Relaxed structures from a DFT study of SiH3I adsorbed on Si-terminated PtSi(011) (axes b < a < c)

They can include metastable forms and reference structures, such as a clean host or a free molecule. Learned potentials proposed many of the starting structures, and made any amorphous part.

A slab (H3IPt48Si49), relaxed in rev-vdW-DF2 with the first 48 atoms held:
101
Lattice="13.2958 0 0 -5.9615 11.8844 0 0 0 25" pbc="T T F"
Si 6.135 1.099 6
Si 12.101 1.52 6
Si 1.321 4.07 6
Si 7.286 4.491 6
Si -3.494 7.041 6
Si 2.472 7.462 6
Si 4.988 10.012 6
Si -2.342 10.433 6
Pt 3.877 0.831 6.859
Pt 8.06 2.352 6.859
Pt -0.938 3.802 6.859
Pt 3.245 5.323 6.859
Pt 7.544 6.773 6.859
Pt -1.569 8.294 6.859
Pt 2.729 9.744 6.859
Pt 6.912 11.265 6.859
Pt 10.164 0.376 7.21
Pt 1.167 1.826 7.21
Pt 5.35 3.347 7.21
Pt 9.648 4.797 7.21
Pt 0.535 6.318 7.21
Pt 4.834 7.768 7.21
Pt -4.279 9.289 7.21
Pt 0.019 10.739 7.21
Si 7.906 0.108 8.069
Si 10.422 2.658 8.069
Si 3.091 3.079 8.069
Si 5.607 5.629 8.069
Si -1.723 6.051 8.069
Si 0.793 8.601 8.069
Si 6.758 9.022 8.069
Si -4.021 11.572 8.069
Si 4.608 0.151 9.099
Si 7.124 2.701 9.099
Si -0.206 3.122 9.099
Si 2.31 5.672 9.099
Si 8.275 6.093 9.099
Si -2.505 8.643 9.099
Si 3.461 9.065 9.099
Si 5.977 11.615 9.099
Pt 0.567 0.984 9.958
Pt 4.866 2.433 9.958
Pt 9.049 3.955 9.958
Pt 0.051 5.405 9.958
Pt 4.234 6.926 9.958
Pt 8.533 8.376 9.958
Pt -0.58 9.897 9.958
Pt 3.719 11.347 9.958
Pt 6.951 0.473 10.267
Pt 11.175 1.97 10.265
Pt 2.137 3.447 10.266
Pt 6.359 4.943 10.267
Pt -2.677 6.416 10.264
Pt 1.548 7.91 10.271
Pt 5.803 9.387 10.266
Pt -3.274 10.884 10.262
Si 2.84 1.304 11.124
Si 8.944 1.64 11.122
Si -1.968 4.273 11.12
Si 4.128 4.611 11.126
Si 6.508 7.246 11.124
Si -0.687 7.579 11.105
Si 1.718 10.215 11.105
Si 7.789 10.556 11.123
Si -0.435 1.227 12.293
Si 5.527 1.65 12.285
Si 8.044 4.196 12.287
Si 0.716 4.621 12.294
Si 3.234 7.166 12.287
Si 9.188 7.591 12.289
Si -1.615 10.155 12.267
Si 4.391 10.562 12.288
Pt 10.533 0.985 13.047
Pt 5.721 3.954 13.047
Pt 10.022 5.406 13.043
Pt -3.915 9.897 13.043
Pt 0.388 11.337 13.037
Pt 1.544 2.433 13.051
Pt 0.907 6.924 13.058
Pt 5.212 8.374 13.056
Pt 3.572 0.435 13.209
Pt 7.83 1.895 13.199
Pt -1.241 3.4 13.197
Pt 3.021 4.876 13.209
Pt 7.244 6.369 13.2
Pt -1.797 7.84 13.198
Pt 2.445 9.354 13.2
Pt 6.689 10.817 13.21
Si 0.151 9.086 14.022
Si 1.288 0.179 14.173
Si 3.817 2.725 14.17
Si 9.773 3.147 14.164
Si -1.009 5.677 14.188
Si 4.963 6.118 14.167
Si 7.473 8.659 14.19
Si 2.67 11.639 14.184
H -2.879 7.926 16
H -3.454 10.282 16.549
I -0.285 9.621 16.933
Si -2.731 9.051 16.959
H -3.012 8.667 18.368

A slab (H3IPt48Si49), relaxed in rev-vdW-DF2 with the first 48 atoms held:
101
Lattice="13.2958 0 0 -5.9615 11.8844 0 0 0 25" pbc="T T F"
Si 6.135 1.099 6
Si 12.101 1.52 6
Si 1.321 4.07 6
Si 7.286 4.491 6
Si -3.494 7.041 6
Si 2.472 7.462 6
Si 4.988 10.012 6
Si -2.342 10.433 6
Pt 3.877 0.831 6.859
Pt 8.06 2.352 6.859
Pt -0.938 3.802 6.859
Pt 3.245 5.323 6.859
Pt 7.544 6.773 6.859
Pt -1.569 8.294 6.859
Pt 2.729 9.744 6.859
Pt 6.912 11.265 6.859
Pt 10.164 0.376 7.21
Pt 1.167 1.826 7.21
Pt 5.35 3.347 7.21
Pt 9.648 4.797 7.21
Pt 0.535 6.318 7.21
Pt 4.834 7.768 7.21
Pt -4.279 9.289 7.21
Pt 0.019 10.739 7.21
Si 7.906 0.108 8.069
Si 10.422 2.658 8.069
Si 3.091 3.079 8.069
Si 5.607 5.629 8.069
Si -1.723 6.051 8.069
Si 0.793 8.601 8.069
Si 6.758 9.022 8.069
Si -4.021 11.572 8.069
Si 4.608 0.151 9.099
Si 7.124 2.701 9.099
Si -0.206 3.122 9.099
Si 2.31 5.672 9.099
Si 8.275 6.093 9.099
Si -2.505 8.643 9.099
Si 3.461 9.065 9.099
Si 5.977 11.615 9.099
Pt 0.567 0.984 9.958
Pt 4.866 2.433 9.958
Pt 9.049 3.955 9.958
Pt 0.051 5.405 9.958
Pt 4.234 6.926 9.958
Pt 8.533 8.376 9.958
Pt -0.58 9.897 9.958
Pt 3.719 11.347 9.958
Pt 6.948 0.472 10.273
Pt 11.174 1.97 10.265
Pt 2.137 3.447 10.267
Pt 6.36 4.941 10.265
Pt -2.677 6.415 10.263
Pt 1.548 7.91 10.265
Pt 5.806 9.387 10.266
Pt -3.274 10.883 10.264
Si 2.839 1.304 11.124
Si 8.944 1.639 11.123
Si -1.967 4.273 11.121
Si 4.13 4.61 11.127
Si 6.508 7.243 11.123
Si -0.689 7.581 11.105
Si 1.716 10.216 11.099
Si 7.791 10.556 11.124
Si -0.436 1.232 12.293
Si 5.527 1.649 12.288
Si 8.042 4.197 12.287
Si 0.713 4.622 12.297
Si 3.24 7.162 12.286
Si 9.189 7.593 12.287
Si -1.62 10.158 12.269
Si 4.392 10.566 12.285
Pt 10.532 0.989 13.048
Pt 5.721 3.955 13.048
Pt 10.019 5.407 13.042
Pt 0.909 6.928 13.049
Pt 5.216 8.376 13.047
Pt 1.542 2.434 13.054
Pt -3.919 9.898 13.059
Pt 0.384 11.336 13.052
Pt 3.569 0.438 13.21
Pt 7.829 1.897 13.2
Pt -1.242 3.405 13.201
Pt 3.018 4.875 13.206
Pt 7.242 6.368 13.202
Pt -1.798 7.845 13.198
Pt 2.45 9.348 13.182
Pt 6.688 10.823 13.208
Si 0.157 9.085 14.021
Si 1.286 0.182 14.177
Si 3.818 2.73 14.169
Si 9.773 3.149 14.165
Si -1.016 5.689 14.186
Si 4.963 6.114 14.187
Si 7.47 8.659 14.17
Si 2.669 11.637 14.179
H 3.216 8.335 16.053
H 1.75 6.34 16.237
Si 2.219 7.598 16.87
I 0.203 9.1 17.001
H 2.638 7.417 18.286

A slab (H3IPt48Si49), relaxed in rev-vdW-DF2 with the first 48 atoms held:
101
Lattice="13.2958 0 0 -5.9615 11.8844 0 0 0 25" pbc="T T F"
Si 6.135 1.099 6
Si 12.101 1.52 6
Si 1.321 4.07 6
Si 7.286 4.491 6
Si -3.494 7.041 6
Si 2.472 7.462 6
Si 4.988 10.012 6
Si -2.342 10.433 6
Pt 3.877 0.831 6.859
Pt 8.06 2.352 6.859
Pt -0.938 3.802 6.859
Pt 3.245 5.323 6.859
Pt 7.544 6.773 6.859
Pt -1.569 8.294 6.859
Pt 2.729 9.744 6.859
Pt 6.912 11.265 6.859
Pt 10.164 0.376 7.21
Pt 1.167 1.826 7.21
Pt 5.35 3.347 7.21
Pt 9.648 4.797 7.21
Pt 0.535 6.318 7.21
Pt 4.834 7.768 7.21
Pt -4.279 9.289 7.21
Pt 0.019 10.739 7.21
Si 7.906 0.108 8.069
Si 10.422 2.658 8.069
Si 3.091 3.079 8.069
Si 5.607 5.629 8.069
Si -1.723 6.051 8.069
Si 0.793 8.601 8.069
Si 6.758 9.022 8.069
Si -4.021 11.572 8.069
Si 4.608 0.151 9.099
Si 7.124 2.701 9.099
Si -0.206 3.122 9.099
Si 2.31 5.672 9.099
Si 8.275 6.093 9.099
Si -2.505 8.643 9.099
Si 3.461 9.065 9.099
Si 5.977 11.615 9.099
Pt 0.567 0.984 9.958
Pt 4.866 2.433 9.958
Pt 9.049 3.955 9.958
Pt 0.051 5.405 9.958
Pt 4.234 6.926 9.958
Pt 8.533 8.376 9.958
Pt -0.58 9.897 9.958
Pt 3.719 11.347 9.958
Pt 6.95 0.474 10.271
Pt 11.175 1.968 10.266
Pt 2.14 3.443 10.267
Pt 6.362 4.939 10.266
Pt -2.676 6.415 10.265
Pt 1.547 7.912 10.264
Pt 5.809 9.382 10.262
Pt -3.265 10.883 10.266
Si 2.844 1.3 11.126
Si 8.934 1.66 11.105
Si -1.971 4.273 11.122
Si 4.132 4.609 11.124
Si 6.517 7.238 11.123
Si -0.686 7.585 11.12
Si 1.695 10.212 11.105
Si 7.8 10.551 11.124
Si -0.429 1.223 12.285
Si 5.53 1.647 12.288
Si 8.046 4.204 12.289
Si 0.718 4.615 12.287
Si 3.24 7.16 12.289
Si 9.2 7.589 12.293
Si -1.578 10.139 12.294
Si 4.414 10.538 12.268
Pt 10.534 0.974 13.035
Pt 1.543 2.43 13.047
Pt 10.028 5.399 13.047
Pt 0.912 6.925 13.043
Pt 5.215 8.366 13.043
Pt 5.722 3.957 13.055
Pt -3.905 9.899 13.051
Pt 0.395 11.342 13.058
Pt 3.578 0.429 13.209
Pt 7.838 1.922 13.2
Pt -1.243 3.392 13.199
Pt 3.019 4.873 13.2
Pt 7.243 6.373 13.21
Pt -1.792 7.843 13.197
Pt 2.426 9.336 13.198
Pt 6.696 10.815 13.209
Si 2.666 11.637 14.023
Si 1.298 0.176 14.17
Si 3.817 2.722 14.167
Si 9.781 3.149 14.184
Si -0.995 5.69 14.164
Si 4.963 6.105 14.189
Si 7.491 8.659 14.174
Si 0.139 9.072 14.188
H 3.013 8.409 15.985
H 5.371 8.93 16.582
I 3.375 11.483 16.93
Si 3.939 9.037 16.963
H 3.687 8.613 18.366

A slab (H3IPt48Si49), relaxed in rev-vdW-DF2 with the first 48 atoms held:
101
Lattice="13.2958 0 0 -5.9615 11.8844 0 0 0 25" pbc="T T F"
Si 6.135 1.099 6
Si 12.101 1.52 6
Si 1.321 4.07 6
Si 7.286 4.491 6
Si -3.494 7.041 6
Si 2.472 7.462 6
Si 4.988 10.012 6
Si -2.342 10.433 6
Pt 3.877 0.831 6.859
Pt 8.06 2.352 6.859
Pt -0.938 3.802 6.859
Pt 3.245 5.323 6.859
Pt 7.544 6.773 6.859
Pt -1.569 8.294 6.859
Pt 2.729 9.744 6.859
Pt 6.912 11.265 6.859
Pt 10.164 0.376 7.21
Pt 1.167 1.826 7.21
Pt 5.35 3.347 7.21
Pt 9.648 4.797 7.21
Pt 0.535 6.318 7.21
Pt 4.834 7.768 7.21
Pt -4.279 9.289 7.21
Pt 0.019 10.739 7.21
Si 7.906 0.108 8.069
Si 10.422 2.658 8.069
Si 3.091 3.079 8.069
Si 5.607 5.629 8.069
Si -1.723 6.051 8.069
Si 0.793 8.601 8.069
Si 6.758 9.022 8.069
Si -4.021 11.572 8.069
Si 4.608 0.151 9.099
Si 7.124 2.701 9.099
Si -0.206 3.122 9.099
Si 2.31 5.672 9.099
Si 8.275 6.093 9.099
Si -2.505 8.643 9.099
Si 3.461 9.065 9.099
Si 5.977 11.615 9.099
Pt 0.567 0.984 9.958
Pt 4.866 2.433 9.958
Pt 9.049 3.955 9.958
Pt 0.051 5.405 9.958
Pt 4.234 6.926 9.958
Pt 8.533 8.376 9.958
Pt -0.58 9.897 9.958
Pt 3.719 11.347 9.958
Pt 6.949 0.473 10.269
Pt 11.175 1.966 10.275
Pt 2.14 3.444 10.267
Pt 6.361 4.941 10.266
Pt -2.675 6.415 10.265
Pt 1.546 7.911 10.264
Pt 5.807 9.381 10.265
Pt -3.263 10.883 10.266
Si 2.843 1.3 11.127
Si 8.932 1.66 11.1
Si -1.971 4.273 11.124
Si 4.13 4.61 11.122
Si 6.516 7.24 11.123
Si -0.686 7.585 11.121
Si 1.694 10.211 11.107
Si 7.803 10.552 11.119
Si -0.429 1.223 12.289
Si 5.528 1.649 12.287
Si 8.048 4.207 12.284
Si 0.716 4.616 12.288
Si 3.238 7.165 12.286
Si 9.204 7.593 12.291
Si -1.576 10.142 12.297
Si 4.416 10.534 12.266
Pt 1.543 2.433 13.044
Pt 10.03 5.404 13.045
Pt 0.911 6.926 13.046
Pt 10.535 0.967 13.051
Pt 5.72 3.961 13.051
Pt 5.215 8.363 13.059
Pt -3.903 9.9 13.056
Pt 0.397 11.345 13.064
Pt 3.579 0.43 13.209
Pt 7.834 1.927 13.187
Pt -1.244 3.392 13.202
Pt 3.017 4.876 13.199
Pt 7.247 6.373 13.206
Pt -1.788 7.848 13.202
Pt 2.429 9.341 13.2
Pt 6.699 10.812 13.2
Si 2.665 11.646 14.02
Si 1.304 0.181 14.182
Si 3.816 2.722 14.165
Si 9.775 3.156 14.184
Si -0.997 5.691 14.165
Si 4.962 6.107 14.173
Si 7.499 8.656 14.171
Si 0.149 9.074 14.188
H 11.654 1.247 16.305
H 5.944 10.662 16.306
I 2.911 11.578 16.992
Si 5.406 11.855 17.005
H 11.733 0.01 18.447

A slab (H3IPt48Si49), relaxed in rev-vdW-DF2 with the first 48 atoms held:
101
Lattice="13.2958 0 0 -5.9615 11.8844 0 0 0 25" pbc="T T F"
Si 6.135 1.099 6
Si 12.101 1.52 6
Si 1.321 4.07 6
Si 7.286 4.491 6
Si -3.494 7.041 6
Si 2.472 7.462 6
Si 4.988 10.012 6
Si -2.342 10.433 6
Pt 3.877 0.831 6.859
Pt 8.06 2.352 6.859
Pt -0.938 3.802 6.859
Pt 3.245 5.323 6.859
Pt 7.544 6.773 6.859
Pt -1.569 8.294 6.859
Pt 2.729 9.744 6.859
Pt 6.912 11.265 6.859
Pt 10.164 0.376 7.21
Pt 1.167 1.826 7.21
Pt 5.35 3.347 7.21
Pt 9.648 4.797 7.21
Pt 0.535 6.318 7.21
Pt 4.834 7.768 7.21
Pt -4.279 9.289 7.21
Pt 0.019 10.739 7.21
Si 7.906 0.108 8.069
Si 10.422 2.658 8.069
Si 3.091 3.079 8.069
Si 5.607 5.629 8.069
Si -1.723 6.051 8.069
Si 0.793 8.601 8.069
Si 6.758 9.022 8.069
Si -4.021 11.572 8.069
Si 4.608 0.151 9.099
Si 7.124 2.701 9.099
Si -0.206 3.122 9.099
Si 2.31 5.672 9.099
Si 8.275 6.093 9.099
Si -2.505 8.643 9.099
Si 3.461 9.065 9.099
Si 5.977 11.615 9.099
Pt 0.567 0.984 9.958
Pt 4.866 2.433 9.958
Pt 9.049 3.955 9.958
Pt 0.051 5.405 9.958
Pt 4.234 6.926 9.958
Pt 8.533 8.376 9.958
Pt -0.58 9.897 9.958
Pt 3.719 11.347 9.958
Pt 6.955 0.472 10.267
Pt 11.177 1.968 10.266
Pt 2.138 3.444 10.265
Pt 6.361 4.941 10.264
Pt -2.673 6.411 10.262
Pt 1.55 7.912 10.266
Pt 5.803 9.387 10.271
Pt -3.268 10.881 10.266
Si 2.844 1.302 11.122
Si 8.946 1.638 11.124
Si -1.965 4.267 11.123
Si 4.128 4.614 11.12
Si 6.509 7.241 11.105
Si -0.682 7.58 11.124
Si 1.697 10.213 11.126
Si 7.787 10.573 11.105
Si -0.436 1.234 12.288
Si 5.532 1.644 12.287
Si 8.054 4.189 12.289
Si 0.718 4.618 12.293
Si 3.236 7.168 12.294
Si 9.228 7.567 12.268
Si -1.577 10.137 12.285
Si 4.382 10.56 12.288
Pt 1.546 2.429 13.046
Pt 5.727 3.954 13.043
Pt 10.029 5.395 13.043
Pt -3.909 9.887 13.036
Pt 0.396 11.343 13.047
Pt 10.536 0.986 13.056
Pt 0.909 6.928 13.051
Pt 5.209 8.371 13.058
Pt 3.571 0.421 13.199
Pt 7.833 1.902 13.2
Pt -1.239 3.402 13.21
Pt 3.022 4.872 13.197
Pt 7.24 6.365 13.198
Pt -1.786 7.844 13.209
Pt 2.431 9.343 13.209
Pt 6.691 10.836 13.2
Si 7.48 8.665 14.022
Si 1.299 0.179 14.183
Si 3.819 2.719 14.164
Si 9.777 3.135 14.191
Si -0.991 5.688 14.173
Si 4.953 6.1 14.188
Si 0.151 9.09 14.17
Si 2.67 11.636 14.167
H 7.812 5.442 15.989
H 10.172 5.978 16.561
I 8.164 8.519 16.928
Si 8.744 6.075 16.957
H 8.509 5.653 18.364
